Relaxed structures: amorphous SiO2/HfO2 with an oxide layer of 75% In and 25% Po

Each slab has the added oxide between SiO2 below and HfO2 above. Learned potentials melted, quenched and relaxed it. DFT then relaxed only its middle, for up to 12 steps.

A slab (Hf24In6O109Po2Si24), relaxed in r2SCAN:
165
Lattice="10.5 0 0 0 10.5 0 0 0 29" pbc="T T F"
O 8.869 8.301 5.307
O 10.175 5.834 5.428
O 0.759 0.532 5.564
O 0.396 3.266 5.61
O 6.502 7.397 5.554
O 6.655 10.052 5.557
O 6.299 2.237 5.693
O 8.28 4 5.708
O 0.887 8.255 5.868
Si 10.03 7.358 5.995
Si 7.415 8.677 5.951
Si 9.808 4.388 6.102
O 5.803 4.938 6.106
Si 6.811 3.659 6.3
Si 0.844 1.93 6.415
Si 6.358 0.833 6.538
Si 0.954 9.727 6.55
Si 6.037 6.415 6.749
O 2.39 1.992 6.978
O 2.43 9.941 7.218
O 4.859 0.7 7.254
O 7.738 0.859 7.436
O 4.779 7.23 7.391
O 10.222 1.77 7.614
O 9.678 7.114 7.558
O 7.6 8.695 7.593
O 10.159 9.803 7.572
Si 3.263 0.778 7.688
O 9.866 4.404 7.717
O 6.827 3.411 7.896
O 7.197 6.24 7.908
Si 9.21 0.554 8.084
Si 8.287 7.394 8.326
O 2.878 5.903 8.458
O 4.265 3.652 8.715
Si 3.914 7.117 8.734
O 1.553 3.79 9.111
Si 5.762 3.135 9.162
Si 0.029 4.366 9.184
O 3.213 0.974 9.268
Si 2.992 4.504 9.25
O 2.934 8.291 9.289
O 5.967 1.558 9.499
O 9.023 0.515 9.664
O 0.108 5.829 9.857
O 5.077 6.946 9.881
O 8.721 7.565 9.863
O 9.63 3.538 10.256
O 5.601 9.473 10.344
O 5.785 3.795 10.692
Si 10.039 7.051 10.735
Si 5.872 0.529 10.756
O 3.377 4.909 10.777
Si 2.412 8.489 10.818
Si 3.022 0.854 10.853
O 0.969 7.809 11.111
Si 5.283 8.039 11.083
O 2.18 10.029 11.154
Si 8.838 0.417 11.275
O 2.1 2.027 11.401
O 7.235 0.668 11.605
O 4.495 0.926 11.565
Si 4.594 4.365 11.733
O 3.717 8.057 11.748
O 9.347 9.507 11.753
Si 9.777 3.236 11.852
O 9.662 1.629 12.005
O 9.406 6.733 12.198
O 6.386 7.686 12.163
O 0.712 3.828 12.45
In 7.427 5.881 12.524
Si 2.088 2.944 12.729
O 8.565 3.903 12.723
O 5.42 5.3 12.718
O 3.629 3.521 12.783
In 9.949 8.57 13.441
O 1.871 2.29 14.165
O 0.831 9.84 14.173
O 7.725 5.652 14.534
Po 4.16 7.259 14.465
O 8.287 8.995 14.652
In 8.44 3.569 14.879
O 10.126 7.037 15.081
O 9.346 1.4 15.2
Hf 0.934 0.862 15.264
O 2.933 5.791 15.256
O 6.06 0.607 15.382
O 3.129 8.599 15.43
Po 4.63 2.031 15.575
Hf 0.923 5.662 15.666
Hf 8.078 7.18 15.693
O 5.814 7.388 15.669
Hf 7.88 0.093 15.851
O 3.187 0.714 16.023
O 6.773 3.227 15.98
O 10.074 4.242 15.988
O 7.572 8.789 17.045
O 1.048 0.125 17.078
O 1.889 3.93 17.106
O 7.722 6.084 17.353
Hf 2.968 9.423 17.377
O 4.78 2.52 17.53
O 0.993 6.198 17.514
O 5.116 5.4 17.608
Hf 5.605 7.607 17.744
O 8.295 0.612 17.76
Hf 3.146 5.375 17.849
O 3.571 7.396 17.752
O 4.947 9.541 17.819
Hf 6.485 3.921 17.916
Hf 0.067 4.012 18.108
O 8.54 3.607 18.218
O 1.658 8.87 18.8
Hf 8.179 9.279 18.962
O 0.039 2.326 19.066
In 1.103 0.511 19.165
In 5.043 0.972 19.166
O 9.499 7.79 19.167
O 6.548 2.433 19.286
Hf 8.213 6.165 19.35
O 6.835 7.743 19.333
O 3.139 0.306 19.384
Hf 8.461 1.799 19.39
In 0.998 7.116 19.483
O 10.096 5.24 19.694
O 2.7 5.295 19.686
O 6.682 5.007 19.761
O 6.794 10.46 19.838
O 9.686 10.475 19.821
O 1.26 1.218 21.436
O 4.763 1.213 21.435
O 8.268 1.217 21.439
O 1.263 6.468 21.448
O 4.765 6.463 21.444
O 8.271 6.466 21.443
O 1.266 3.941 21.643
O 4.763 3.937 21.633
O 8.268 3.94 21.638
O 1.267 9.188 21.635
O 4.768 9.186 21.629
O 8.271 9.188 21.633
Hf 3.016 5.055 21.931
Hf 6.515 5.054 21.924
Hf 10.017 5.057 21.932
Hf 3.018 10.303 21.915
Hf 6.519 10.304 21.918
Hf 10.018 10.307 21.921
Hf 1.265 2.465 23.025
Hf 4.764 2.466 23.02
Hf 8.265 2.468 23.025
Hf 1.268 7.722 23.03
Hf 4.769 7.72 23.025
Hf 8.27 7.72 23.026
O 3.013 1.172 23.386
O 6.515 1.173 23.391
O 10.015 1.175 23.396
O 6.512 3.614 23.448
O 3.018 6.426 23.401
O 6.521 6.424 23.396
O 10.017 6.427 23.405
O 3.021 8.869 23.449
O 6.519 8.866 23.447
O 3.017 3.614 23.458
O 10.015 3.616 23.457
O 10.019 8.871 23.453

A slab (Hf24In6O109Po2Si24), relaxed in r2SCAN:
165
Lattice="10.5 0 0 0 10.5 0 0 0 29" pbc="T T F"
O 4.819 0.511 5.25
O 2.461 5.691 5.413
O 5.513 8.206 5.402
O 1.726 8.403 5.517
O 7.354 10.024 5.518
O 10.147 10.12 5.49
O 2.208 0.648 5.578
O 3.628 3.132 5.604
O 5.112 5.533 5.59
O 7.657 6.452 5.555
O 10.402 6.494 5.784
Si 5.764 9.775 5.845
Si 3.611 1.467 5.926
Si 3.704 4.766 6.016
Si 6.106 6.777 5.994
Si 1.202 9.896 5.996
Si 1.471 6.856 6.051
Si 8.765 9.824 6.334
Si 8.962 6.721 6.526
O 8.879 8.307 6.93
O 8.666 0.412 7.524
O 3.866 1.414 7.527
O 5.441 9.821 7.452
O 3.632 4.993 7.637
O 6.324 6.992 7.599
O 1.096 9.805 7.601
O 8.414 3.063 7.672
O 1.766 6.825 7.66
O 8.94 5.704 7.805
Si 5.03 0.634 8.344
Si 7.987 1.631 8.321
O 6.371 1.542 8.394
Si 3.048 6.274 8.482
Si 8.961 4.293 8.602
O 4.09 7.516 8.68
O 0.04 3.918 8.962
Si 5.651 7.164 9.031
Si 0.993 10.295 9.14
O 0.909 1.442 9.358
O 4.634 0.283 9.845
O 8.542 1.488 9.817
O 10.312 9.385 9.781
O 8.015 4.385 9.9
O 5.806 5.819 9.921
O 2.379 5.983 9.902
O 6.332 8.346 9.856
O 2.278 9.884 10.003
Si 0.693 2.9 10.068
O 5.604 3.278 10.569
Si 6.568 4.562 10.636
O 2.016 3.6 10.784
Si 3.511 10.345 10.911
Si 9.057 1.563 11.317
Si 2.222 5.209 11.29
Si 9.872 9.151 11.332
O 10.199 2.713 11.362
O 8.503 8.267 11.358
Si 6.897 8.535 11.354
O 6.729 10.133 11.587
O 9.733 0.197 11.837
O 3.295 1.146 11.932
In 4.208 3.109 11.998
O 3.675 5.24 12.014
O 3.786 9.193 12.004
O 6.909 4.822 12.197
O 1.109 5.747 12.284
O 7.85 1.827 12.358
O 0.331 8.408 12.375
O 6.17 7.697 12.5
Si 7.087 0.481 12.885
In 4.212 7.344 12.969
O 9.13 5.368 13.578
Hf 10.475 6.852 13.583
O 5.723 0.871 13.668
Si 7.619 4.86 13.653
In 3.476 0.148 13.85
O 8.098 10.209 13.907
O 4.464 3.027 14.025
O 7.546 3.446 14.458
O 6.678 5.88 14.521
O 3.933 6.012 14.595
O 3.675 8.779 14.643
O 1.944 1.495 14.68
Po 0.1 2.479 14.794
O 9.151 7.84 15.004
Hf 6.1 2.268 15.204
O 1.202 4.087 15.212
O 1.053 7.152 15.198
Si 5.338 5.776 15.385
Po 7.451 9.095 15.498
In 3.137 3.178 15.634
O 6.79 0.532 16.089
O 5.261 4.332 16.183
In 2.923 7.455 16.155
O 4.542 1.683 16.325
O 5.32 7.09 16.334
O 10.035 2.66 16.683
Hf 10.257 7.806 16.802
O 8.839 9.376 16.958
O 2.247 5.641 17.24
O 1.428 8.855 17.269
O 2.163 2.746 17.42
O 9.987 5.889 17.424
O 7.071 2.524 17.585
Hf 0.691 4.222 17.631
O 7.173 5.88 17.792
Hf 5.652 0.817 17.931
O 6.413 9.316 17.963
Hf 5.922 4.162 18.212
Hf 5.695 7.392 18.3
O 3.791 8.025 18.291
O 3.841 0.275 18.606
O 4.758 2.675 18.864
O 4.793 5.641 18.927
O 9.43 7.824 18.861
O 9.631 3.984 19.025
Hf 2.367 9.354 19.012
O 9.351 0.602 19.077
Hf 8.631 5.908 19.139
Hf 8.232 9.466 19.115
Hf 2.857 2.152 19.184
Hf 8.432 2.313 19.201
In 2.796 5.995 19.214
O 6.873 0.744 19.644
O 1.794 4.051 19.568
O 1.605 0.632 19.703
O 7.183 4.119 19.75
O 1.625 7.625 19.761
O 7.074 7.576 19.766
O 2.955 2.367 21.33
O 8.208 2.367 21.348
O 2.95 5.865 21.329
O 8.203 5.87 21.347
O 2.956 9.38 21.331
O 8.211 9.377 21.348
O 0.425 2.367 21.534
O 5.682 2.369 21.54
O 0.423 5.866 21.531
O 5.677 5.871 21.534
O 0.428 9.369 21.536
O 5.683 9.372 21.539
Hf 1.543 0.619 21.816
Hf 6.797 0.62 21.833
Hf 1.539 4.117 21.814
Hf 6.793 4.12 21.83
Hf 1.538 7.618 21.812
Hf 6.792 7.62 21.831
Hf 4.202 2.368 22.921
Hf 9.46 2.365 22.931
Hf 4.201 5.868 22.918
Hf 9.457 5.865 22.93
Hf 4.205 9.372 22.919
Hf 9.462 9.367 22.931
O 2.912 0.624 23.291
O 8.166 0.619 23.309
O 0.104 4.116 23.348
O 2.908 4.12 23.287
O 5.348 4.122 23.348
O 8.162 4.118 23.304
O 0.105 7.613 23.346
O 2.908 7.621 23.281
O 5.347 7.619 23.349
O 8.162 7.62 23.304
O 0.109 0.616 23.351
O 5.352 0.619 23.353

A slab (Hf24In6O109Po2Si24), relaxed in r2SCAN:
165
Lattice="10.5 0 0 0 10.5 0 0 0 29" pbc="T T F"
O 3.032 5.545 5.184
O 1.016 7.548 5.219
O 3.666 2.724 5.261
O 10.329 9.98 5.41
O 8.821 7.913 5.486
O 4.324 0.111 5.646
O 6.169 8.656 5.609
O 1.853 0.997 5.792
O 6.963 6.157 5.849
O 3.54 8.05 5.847
O 9.912 2.078 5.906
Si 2.386 6.914 5.866
Si 10.304 8.427 5.888
Si 3.625 4.202 5.951
Si 3.38 1.358 6.113
Si 0.332 0.782 6.228
Si 7.364 7.682 6.153
Si 4.714 9.126 6.19
O 7.902 3.769 6.338
O 5.187 4.408 6.318
O 10.488 4.592 6.63
Si 6.7 4.818 6.695
Si 9.413 3.357 6.773
O 2.556 3.998 7.174
O 1.871 6.428 7.35
O 10.494 8.426 7.518
Si 1.29 4.928 7.586
O 3.558 1.579 7.72
O 0.295 0.471 7.831
O 7.48 7.823 7.752
O 4.841 9.188 7.792
O 6.302 1.677 8.046
O 9.469 2.91 8.334
O 6.757 5.049 8.306
Si 4.846 2.022 8.647
Si 10.331 9.633 8.607
O 4.723 3.605 8.934
O 4.727 6.665 8.985
O 8.71 9.803 9.005
In 8.027 1.719 9.092
O 1.001 4.809 9.161
Si 4.883 8.308 9.18
Si 7.777 8.399 9.203
Si 5.433 5.104 9.284
O 6.338 8.67 9.873
O 0.649 9.115 9.906
O 4.715 1.167 10.036
O 8.656 7.337 10.007
O 3.797 9.123 10.132
O 2.162 0.867 10.409
Si 3.644 0.164 10.664
Si 0.771 4.524 10.725
O 5.829 5.141 10.793
O 0.318 2.932 10.854
O 7.883 1.316 11.03
Si 0.951 1.541 11.292
O 10.088 5.514 11.257
O 10.316 0.384 11.468
Si 9.147 6.831 11.481
Si 0.368 9.339 11.504
O 2.115 4.652 11.608
O 9.986 8.127 12.055
O 3.83 0.19 12.316
O 7.946 6.569 12.483
Si 7.707 1.684 12.55
O 6.571 2.927 12.626
In 6.641 5.024 12.605
O 1.603 9.455 12.574
O 1.68 1.666 12.785
Si 2.441 0.217 13.161
O 9.08 2.234 13.316
In 2.461 3.958 13.445
O 7.001 0.635 13.585
O 4.706 5.144 13.553
O 0.327 4.125 14.152
O 8.047 4.397 14.32
In 5.745 2.205 14.36
Si 9.365 3.404 14.397
O 3.707 2.459 14.493
O 2.547 0.203 14.771
O 2.524 5.138 15.219
Po 4.419 6.027 15.357
Si 2.899 1.557 15.643
Po 7.188 9.473 15.828
O 9.522 3.127 16.025
O 6.103 7.707 16.021
O 8.982 8.759 16.048
O 1.804 2.644 16.144
O 5.72 4.681 16.056
O 6.058 1.706 16.247
Hf 0.73 4.613 16.216
In 7.763 5.182 16.237
O 9.689 5.911 16.327
O 3.481 1.079 17.07
O 1.365 6.019 17.678
In 9.532 7.55 17.751
O 4.171 6.315 17.872
O 7.047 9.299 17.86
O 0.532 1.126 18.04
Hf 6.01 2.471 18.043
O 7.663 3.845 17.962
O 7.557 6.548 17.951
O 7.79 1.276 18.081
O 4.126 3.425 18.133
O 0.604 3.69 18.088
O 0.792 8.688 18.055
O 4.079 8.847 18.066
Hf 2.291 2.333 18.266
Hf 5.812 7.616 18.312
Hf 9.423 2.358 18.375
Hf 2.474 7.564 18.443
O 5.652 0.953 19.353
Hf 4.207 4.914 19.53
O 9.565 6.16 19.461
Hf 0.565 10.183 19.483
Hf 7.668 10.348 19.549
O 2.475 0.863 19.629
Hf 0.757 5.094 19.573
Hf 7.702 5.139 19.572
Hf 4.118 10.194 19.566
O 5.877 6.181 19.776
O 9.247 8.964 19.767
O 9.415 0.955 19.91
O 2.489 6.207 19.937
O 2.369 3.632 19.976
O 5.97 3.681 19.96
O 9.35 3.662 19.994
O 2.374 8.882 20.043
O 5.898 8.899 20.013
O 4.141 4.789 21.65
O 4.143 10.044 21.648
O 0.632 4.79 21.654
O 7.637 4.789 21.653
O 0.635 10.042 21.653
O 7.645 10.038 21.657
O 0.636 2.265 21.842
O 4.139 2.268 21.843
O 7.636 2.261 21.842
O 0.64 7.517 21.845
O 4.144 7.519 21.833
O 7.646 7.514 21.845
Hf 2.386 3.385 22.135
Hf 5.89 3.386 22.137
Hf 9.385 3.384 22.135
Hf 2.393 8.637 22.131
Hf 5.896 8.637 22.131
Hf 9.393 8.637 22.142
Hf 0.638 0.801 23.234
Hf 4.14 0.802 23.232
Hf 7.638 0.8 23.238
Hf 7.639 6.049 23.235
Hf 0.637 6.051 23.234
Hf 4.14 6.054 23.227
O 2.388 4.765 23.599
O 5.89 4.763 23.605
O 9.387 4.76 23.605
O 2.394 10.013 23.599
O 5.89 10.013 23.601
O 9.393 10.012 23.614
O 2.387 1.954 23.662
O 5.888 1.954 23.666
O 9.386 1.952 23.663
O 2.393 7.204 23.656
O 5.888 7.205 23.657
O 9.39 7.202 23.67

A slab (Hf24In6O109Po2Si24), relaxed in r2SCAN:
165
Lattice="10.5 0 0 0 10.5 0 0 0 29" pbc="T T F"
O 9.397 2.346 5.128
O 8.346 4.826 5.135
O 0.727 4.237 5.162
Si 9.644 3.925 5.53
O 1.41 1.772 5.598
O 10.32 10.194 5.619
O 6.551 6.678 5.742
O 3.377 3.662 5.805
Si 10.37 1.303 5.914
Si 1.814 3.294 6.008
O 2.364 9.515 6.123
Si 7.235 5.285 6.252
O 4.699 8.564 6.347
O 6.019 4.172 6.396
Si 0.819 9.331 6.574
O 4.219 6.012 6.666
Si 5.361 7.169 6.734
Si 4.443 4.417 6.789
O 0.429 7.787 6.902
O 9.6 4.135 7.117
Si 3.451 9.07 7.251
O 9.992 1.498 7.495
O 1.483 3.366 7.606
O 7.773 5.666 7.761
O 2.749 7.837 8.089
O 0.869 9.965 8.074
Si 0.24 4.218 8.235
O 4.112 3.984 8.314
O 0.948 5.666 8.347
Si 1.226 7.245 8.251
O 5.928 7.349 8.261
O 4.053 10.207 8.254
Si 10.428 0.563 8.749
Si 6.967 6.376 8.968
O 9.037 0.181 9.534
O 10.418 3.709 9.721
O 0.621 7.815 9.679
Si 4.665 4.36 9.768
O 1.058 1.021 9.855
O 5.91 5.446 9.855
O 7.958 7.212 9.922
O 6.593 1.119 10.483
O 3.697 1.385 10.464
Si 2.373 0.486 10.633
O 3.4 4.827 10.647
O 5.402 3.24 10.677
O 2.933 9.429 10.681
Si 7.976 0.332 10.78
O 8.296 4.615 10.765
Si 5.183 1.675 11.053
Si 9.837 4.403 11.073
Si 0.238 7.404 11.17
O 7.326 9.418 11.249
O 0.092 5.842 11.356
Si 7.855 7.919 11.387
O 9.462 8.238 11.787
O 3.616 7.005 11.868
Si 2.927 8.437 11.941
O 8.887 0.944 11.996
In 6.813 5.003 12.054
O 1.77 0.631 12.205
Si 3.506 5.403 12.161
O 1.3 8.168 12.212
O 10.101 3.535 12.412
O 7.096 6.999 12.42
O 4.999 1.451 12.669
O 4.864 4.87 12.916
O 2.219 4.985 13.016
In 0.098 10.027 12.987
O 7.296 3.34 13.283
O 3.51 9.142 13.286
Hf 9.067 2.332 13.582
In 3.225 0.772 13.769
In 5.385 3.045 14.107
O 9.416 0.381 14.41
O 3.31 2.697 14.495
O 0.465 2.473 14.709
Hf 1.788 4.019 14.657
O 1.2 7.353 14.908
O 1.632 10.217 14.862
O 8.599 7.327 14.991
O 6.463 1.371 15.238
Po 2.845 8.518 15.343
O 8.631 3.062 15.592
O 5.993 6.631 15.554
O 6.75 9.153 15.612
O 4.325 10.375 15.576
Si 7.237 7.605 15.83
O 0.033 4.992 15.888
O 2.981 5.046 15.855
Si 5.913 10.484 15.905
O 5.739 3.854 16.109
Hf 10.207 7.096 16.12
In 10.489 0.74 16.177
Si 9.66 3.835 16.619
Hf 4.671 5.554 16.602
O 10.475 9.01 16.774
Hf 7.08 2.568 16.877
O 3.893 7.469 17.167
O 8.553 1.006 17.305
O 0.153 2.827 17.405
O 7.815 7.365 17.371
O 6.104 0.394 17.511
O 8.475 4.396 17.635
O 0.885 0.453 18.134
O 0.494 6.904 18.091
O 4.467 2.392 18.279
O 4.465 5.414 18.596
Hf 0.492 9.043 18.674
Po 4.294 0.505 18.866
O 7.18 2.63 18.925
Hf 7.901 0.516 19.074
Hf 3.924 7.467 19.145
O 2.462 8.844 19.11
O 1.913 3.877 19.207
Hf 0.735 2.171 19.319
Hf 7.58 7.547 19.343
O 5.761 8.341 19.302
O 8.901 9.188 19.266
Hf 0.716 5.5 19.514
In 3.899 3.763 19.713
Hf 8.041 4.244 19.715
O 9.97 3.843 19.821
O 6.66 5.788 19.86
O 5.981 0.655 20.043
O 9.527 1.201 20.017
O 2.587 1.323 20.01
O 9.296 6.253 20.013
O 2.482 6.28 20.086
O 0.772 2.477 21.627
O 4.278 2.473 21.624
O 7.778 2.475 21.625
O 0.77 7.729 21.639
O 4.277 7.725 21.637
O 7.778 7.727 21.638
O 0.78 5.202 21.832
O 4.28 5.2 21.828
O 7.781 5.2 21.83
O 0.778 10.449 21.825
O 4.279 10.447 21.822
O 7.78 10.447 21.825
Hf 2.529 1.063 22.108
Hf 6.031 1.062 22.108
Hf 9.528 1.065 22.11
Hf 2.529 6.315 22.122
Hf 6.031 6.314 22.121
Hf 9.529 6.318 22.125
Hf 0.779 3.726 23.214
Hf 4.28 3.724 23.211
Hf 7.78 3.724 23.213
Hf 0.778 8.982 23.22
Hf 4.279 8.98 23.217
Hf 7.779 8.98 23.219
O 2.528 2.432 23.578
O 6.029 2.431 23.58
O 9.528 2.432 23.585
O 2.533 4.872 23.645
O 6.03 4.871 23.643
O 9.531 4.873 23.646
O 2.526 7.686 23.592
O 6.028 7.685 23.593
O 9.526 7.686 23.6
O 2.53 10.127 23.639
O 6.028 10.127 23.64
O 9.529 10.129 23.642

A slab (Hf24In6O109Po2Si24), relaxed in r2SCAN:
165
Lattice="10.5 0 0 0 10.5 0 0 0 29" pbc="T T F"
O 9.19 0.723 5.125
O 6.332 1.3 5.105
O 3.861 0.31 5.268
O 1.359 10.039 5.351
O 3.289 8.157 5.531
O 3.444 5.372 5.684
Si 7.74 1.018 5.879
Si 2.856 9.693 5.914
Si 10.483 0.13 5.996
Si 4.929 1.329 5.958
O 4.402 2.863 6.038
Si 3.821 6.833 6.311
O 5.456 6.79 6.328
Si 3.469 4.04 6.634
O 7.414 4.981 6.598
O 1.947 3.514 6.684
O 8.003 7.577 6.694
O 7.447 10.14 6.661
O 9.841 3.925 6.832
O 0.426 1.409 6.867
O 7.867 2.301 6.865
O 9.927 9.384 6.87
Si 6.879 6.454 7.022
Si 0.567 2.962 7.258
Si 8.284 3.799 7.293
Si 8.409 9.022 7.299
O 5.157 0.792 7.492
O 3.045 9.826 7.544
O 3.082 6.84 7.789
O 3.98 4.497 8.139
O 5.314 8.679 8.312
Si 4.472 10.071 8.318
O 6.716 6.516 8.642
O 0.556 2.949 8.876
O 8.104 3.951 8.885
O 8.279 9.181 8.891
Si 3.439 5.798 8.981
Si 5.763 7.54 9.435
O 2.158 5.382 9.873
O 4.498 6.62 9.937
O 4.26 10.413 9.885
O 2.504 1.675 9.971
Si 1.01 2.154 10.196
O 4.955 2.515 10.317
Si 8.561 4.535 10.342
O 10.035 5.265 10.391
Si 7.701 9.504 10.363
O 6.958 0.385 10.458
O 0.067 0.939 10.631
Si 3.929 1.332 10.623
O 6.611 8.242 10.674
Si 1.033 4.928 10.947
O 7.404 5.497 10.865
In 6.779 2.261 11.118
O 8.617 3.148 11.233
O 1.055 3.34 11.331
O 8.957 9.469 11.378
Si 10.074 0.04 11.916
O 3.822 1.142 12.277
O 1.313 5.682 12.354
O 0.818 9.658 12.466
In 7.284 6.405 12.638
In 0.733 7.654 12.749
O 9.421 1.062 12.998
O 5.878 2.59 13.041
O 9.241 7.449 13.154
Si 4.316 2.219 13.423
O 8.271 4.674 13.427
Po 9.661 3.084 13.53
O 2.694 7.57 13.454
O 3.367 3.496 13.566
O 5.486 5.672 13.618
In 3.362 5.541 13.801
In 6.608 3.946 14.442
Po 3.252 9.271 14.488
O 7.321 7.104 14.66
Si 8.89 7.523 14.766
O 4.517 1.467 14.891
O 8.245 2.66 14.972
O 4.976 8.452 14.965
O 0.257 3.001 15.404
O 9.793 6.3 15.38
O 9.113 8.881 15.521
O 3.722 6.056 15.782
Hf 5.638 6.734 15.819
O 1.934 8.912 15.891
O 2.326 1.58 16.18
O 6.253 4.722 16.273
Si 3.916 1.327 16.426
O 9.482 0.731 16.602
Si 1.407 2.858 16.55
Hf 9.068 2.551 16.863
O 2.165 4.198 16.855
O 4.066 10.288 16.928
Si 9.971 6.179 16.991
O 9.756 4.627 17.433
O 0.925 6.77 17.424
O 6.404 7.422 17.485
Hf 9.015 9.546 17.457
O 4.468 2.311 17.57
O 8.973 7.239 17.741
Hf 2.89 5.863 17.782
O 7.372 2.356 17.896
O 0.485 2.491 17.887
O 3.731 7.831 17.884
Hf 2.28 9.261 17.944
O 7.115 10.021 17.981
Hf 5.955 3.954 18.19
O 0.331 9.226 18.246
Hf 5.422 8.995 18.375
O 4.35 4.944 18.595
O 2.39 0.494 18.982
O 7.148 5.074 19.119
O 9.042 0.365 19.281
Hf 0.27 4.204 19.401
O 1.716 5.617 19.448
O 5.263 0.252 19.529
Hf 7.195 1.109 19.518
Hf 7.68 6.872 19.494
Hf 0.39 7.353 19.533
In 0.425 1.058 19.637
Hf 3.846 1.801 19.596
O 9.588 5.735 19.811
O 5.717 2.753 19.936
O 2.086 8.378 19.879
O 2.129 2.896 20.009
O 9.425 2.877 20.03
O 6.028 8.088 19.983
O 9.137 8.265 20.072
O 0.483 1.673 21.647
O 3.979 1.674 21.649
O 7.482 1.674 21.648
O 0.483 6.924 21.651
O 3.981 6.923 21.652
O 7.479 6.925 21.652
O 0.48 4.195 21.84
O 3.981 4.196 21.845
O 7.481 4.196 21.843
O 0.481 9.445 21.842
O 3.984 9.448 21.841
O 7.48 9.445 21.846
Hf 2.23 3.078 22.133
Hf 5.731 3.079 22.133
Hf 9.231 3.078 22.132
Hf 2.232 8.328 22.135
Hf 5.73 8.327 22.138
Hf 9.231 8.328 22.137
Hf 0.482 0.412 23.229
Hf 3.982 0.412 23.23
Hf 7.482 0.411 23.231
Hf 0.481 5.661 23.23
Hf 3.98 5.662 23.233
Hf 7.481 5.662 23.231
O 2.23 1.702 23.605
O 5.732 1.696 23.6
O 9.231 1.698 23.601
O 5.728 6.947 23.608
O 9.231 6.949 23.605
O 2.231 6.952 23.608
O 2.228 4.51 23.659
O 5.732 4.506 23.662
O 9.232 4.508 23.66
O 2.232 9.762 23.658
O 5.73 9.756 23.667
O 9.232 9.758 23.663

A slab (Hf24In6O109Po2Si24), relaxed in r2SCAN:
165
Lattice="10.5 0 0 0 10.5 0 0 0 29" pbc="T T F"
O 3.067 4.83 5.192
O 5.625 4.54 5.312
O 4.667 7.1 5.26
O 2.52 8.545 5.387
O 5.421 1.825 5.573
O 1.335 2.779 5.601
O 0.708 10.421 5.644
Si 4.436 5.567 5.706
O 0.04 7.7 5.722
O 4.965 9.688 5.705
O 9.241 5.176 5.832
Si 4.02 8.399 5.996
O 3.071 0.876 6.093
O 7.597 3.036 6.071
Si 1.106 8.886 6.104
Si 1.522 1.25 6.207
Si 5.995 3.208 6.177
Si 2.011 4.146 6.234
Si 4.64 0.647 6.338
Si 10.241 6.297 6.5
O 1.077 5.396 6.688
Si 8.636 4.002 6.802
O 4.352 5.691 7.327
O 9.753 3.099 7.543
O 2.792 3.655 7.587
O 3.855 8.33 7.626
O 5.402 3.393 7.701
O 1.316 8.785 7.731
O 1.115 1.322 7.752
O 5.012 0.699 7.922
O 9.558 6.74 7.919
O 7.817 4.798 7.958
Si 4.153 4.334 8.186
Si 10.461 2.067 8.56
Si 2.661 8.774 8.648
Si 8.626 5.834 8.887
Si 4.18 0.731 9.315
O 2.934 10.205 9.26
O 0.874 3.087 9.504
O 7.653 7.059 9.473
O 9.862 1.022 9.672
O 3.495 2.143 9.699
O 4.317 4.725 9.716
O 2.44 7.621 9.76
O 9.178 5.084 10.226
Si 2.087 2.595 10.448
O 5.13 0.164 10.5
O 5.591 8.002 10.721
Si 7.187 7.665 10.906
Si -0.001 0.746 11.209
O 1.545 1.313 11.255
Si 3.906 4.691 11.264
O 9.703 7.343 11.287
Si 2.744 7.538 11.334
O 2.523 3.845 11.387
Si 4.94 9.332 11.385
Si 9.059 5.896 11.648
O 7.653 9.118 11.596
O 0.22 9.667 11.599
O 3.632 6.25 11.713
O 3.402 8.961 11.738
O 7.489 6.374 11.928
O 9.639 1.485 12.307
O 1.485 7.339 12.287
Si 0.091 8.228 12.31
O 4.995 4.284 12.352
O 9.769 5.218 12.911
O 5.486 9.54 12.889
Si 7.15 9.708 13.092
O 7.247 0.735 13.568
O 10.239 8.007 13.839
O 4.276 1.473 13.9
Po 4.804 5.66 14.019
O 7.601 8.598 14.125
In 9.884 1.963 14.249
O 0.944 3.379 14.304
Hf 0.739 5.32 14.346
O 3.03 4.818 14.472
In 3.929 10.02 14.49
O 8.122 3.067 14.639
O 3.842 7.772 14.619
O 5.787 4.047 14.881
Hf 6.243 1.892 14.955
In 3.034 2.724 15.048
Po 7.794 5.033 15.058
O 1.999 9.286 15.329
O 9.513 0.358 15.48
O 9.792 5.212 15.683
Si 2.673 7.858 15.744
In 10.287 8.92 15.669
O 5.591 10.205 15.736
O 1.575 6.649 15.761
O 5.949 6.583 16.017
In 6.903 8.501 16.019
O 1.785 1.496 16.058
O 4.672 2.14 16.39
O 8.821 7.621 16.481
O 7.173 1.699 16.757
O 7.588 4.809 17.081
O 3.161 7.809 17.293
In 8.919 0.729 17.458
O 0.352 9.834 17.629
Hf 5.515 0.85 17.741
O 0.696 4.711 17.701
O 7.284 9.828 17.739
O 3.933 5.075 17.809
Hf 9.325 5.871 17.787
O 3.66 10.41 17.849
Hf 1.798 0.864 17.858
Hf 5.934 5.875 18.059
Hf 2.131 6.134 18.167
O 0.25 7.165 18.297
O 10.333 1.847 18.442
O 7.726 6.838 18.77
O 5.386 7.683 18.756
O 2.316 2.469 18.943
O 5.259 2.199 19.112
Hf 3.788 8.886 19.219
Hf 0.472 3.548 19.319
Hf 3.996 3.624 19.356
Hf 7.216 8.681 19.405
Hf 0.47 8.788 19.394
O 9.403 4.818 19.597
O 2.291 7.562 19.631
O 9.089 9.618 19.747
O 2.139 4.86 19.826
O 5.563 4.934 19.786
O 5.582 9.99 19.756
O 2.003 10.119 19.758
O 0.372 3.611 21.45
O 7.369 3.61 21.45
O 0.37 8.861 21.448
O 3.869 8.859 21.449
O 7.37 8.86 21.447
O 3.869 3.609 21.451
O 0.372 0.888 21.643
O 3.871 0.887 21.644
O 7.37 0.887 21.642
O 0.371 6.137 21.643
O 3.871 6.136 21.646
O 7.372 6.136 21.642
Hf 2.12 5.023 21.935
Hf 5.62 5.023 21.934
Hf 9.121 5.024 21.934
Hf 2.12 10.274 21.933
Hf 5.62 10.274 21.932
Hf 9.121 10.274 21.931
Hf 0.371 2.359 23.032
Hf 3.871 2.359 23.034
Hf 7.371 2.359 23.033
Hf 0.371 7.611 23.033
Hf 3.872 7.609 23.034
Hf 7.371 7.609 23.03
O 2.118 3.654 23.41
O 5.62 3.655 23.409
O 9.12 3.652 23.406
O 2.119 8.904 23.407
O 5.621 8.905 23.406
O 9.119 8.903 23.404
O 2.122 1.212 23.457
O 5.621 1.213 23.457
O 9.12 1.212 23.456
O 2.121 6.463 23.459
O 5.622 6.464 23.456
O 9.121 6.462 23.458
